Relaxed structures: Fm-3m TaN(100) on P63/mmc Zr2N2S(0001)

6 cells of TaN(100) on 5 of Zr2N2S(0001), with [01-1] along [1-100]; the film is strained by +0.8% and −3.0% in the plane and +0.8% along its normal. The learned potential PET-MAD placed the film on the substrate, for up to three pairs of terminations. DFT then relaxed up to 6 Å on each side of the interface, with the rest of the substrate held and the rest of the film rigid, and the same atoms of each slab alone.

The strained slab of Fm-3m TaN(100) alone (36 N and 36 Ta atoms), relaxed in r2SCAN+rVV10:
72
Lattice="0 6.2557 0 -9.0293 -3.1279 0 0 0 25.6" pbc="T T F"
N -7.855 -2.126 6.968
N -7.858 1 6.97
N -4.846 1.001 6.968
N -1.838 1 6.969
N -4.847 4.128 6.971
N -1.836 4.129 6.97
Ta -6.352 -0.563 7.378
Ta -3.343 -0.564 7.378
Ta -6.354 2.562 7.378
Ta -3.342 2.564 7.379
Ta -0.334 2.563 7.378
Ta -0.332 5.693 7.378
Ta -7.855 -2.197 9.31
Ta -7.84 0.939 9.31
Ta -4.846 0.931 9.31
Ta -1.82 0.939 9.31
Ta -4.829 4.067 9.311
Ta -1.836 4.058 9.31
N -6.345 -0.636 9.538
N -3.326 -0.622 9.538
N -6.336 2.505 9.538
N -3.336 2.491 9.539
N -0.317 2.505 9.538
N -0.326 5.62 9.538
N -7.844 -2.127 11.507
N -7.844 1.007 11.509
N -4.835 1.001 11.507
N -1.824 1.007 11.508
N -4.834 4.135 11.509
N -1.825 4.129 11.507
Ta -6.341 -0.54 11.85
Ta -3.331 2.587 11.85
Ta -0.321 5.715 11.85
Ta -3.328 -0.54 11.851
Ta -6.338 2.588 11.851
Ta -0.319 2.588 11.851
Ta -7.844 -2.511 13.804
Ta -7.844 0.617 13.804
Ta -4.834 0.617 13.804
Ta -1.824 0.617 13.804
Ta -4.834 3.745 13.804
Ta -1.824 3.745 13.804
N -6.341 -0.95 14.033
N -3.331 -0.951 14.033
N -6.341 2.177 14.033
N -3.331 2.177 14.033
N -0.321 2.177 14.033
N -0.321 5.305 14.033
N -7.839 -2.462 16.032
N -7.839 0.666 16.032
N -4.829 0.666 16.032
N -1.819 0.666 16.032
N -4.829 3.794 16.032
N -1.819 3.794 16.032
Ta -6.333 -0.904 16.292
Ta -3.324 -0.904 16.292
Ta -6.333 2.224 16.292
Ta -3.324 2.224 16.292
Ta -0.314 2.224 16.292
Ta -0.314 5.352 16.292
Ta -7.838 -2.528 18.224
Ta -7.838 0.6 18.224
Ta -4.828 0.6 18.224
Ta -1.818 0.6 18.224
Ta -4.828 3.728 18.224
Ta -1.818 3.728 18.224
N -6.332 -0.961 18.592
N -3.322 -0.961 18.592
N -6.332 2.167 18.592
N -3.322 2.167 18.592
N -0.313 2.167 18.592
N -0.313 5.295 18.592
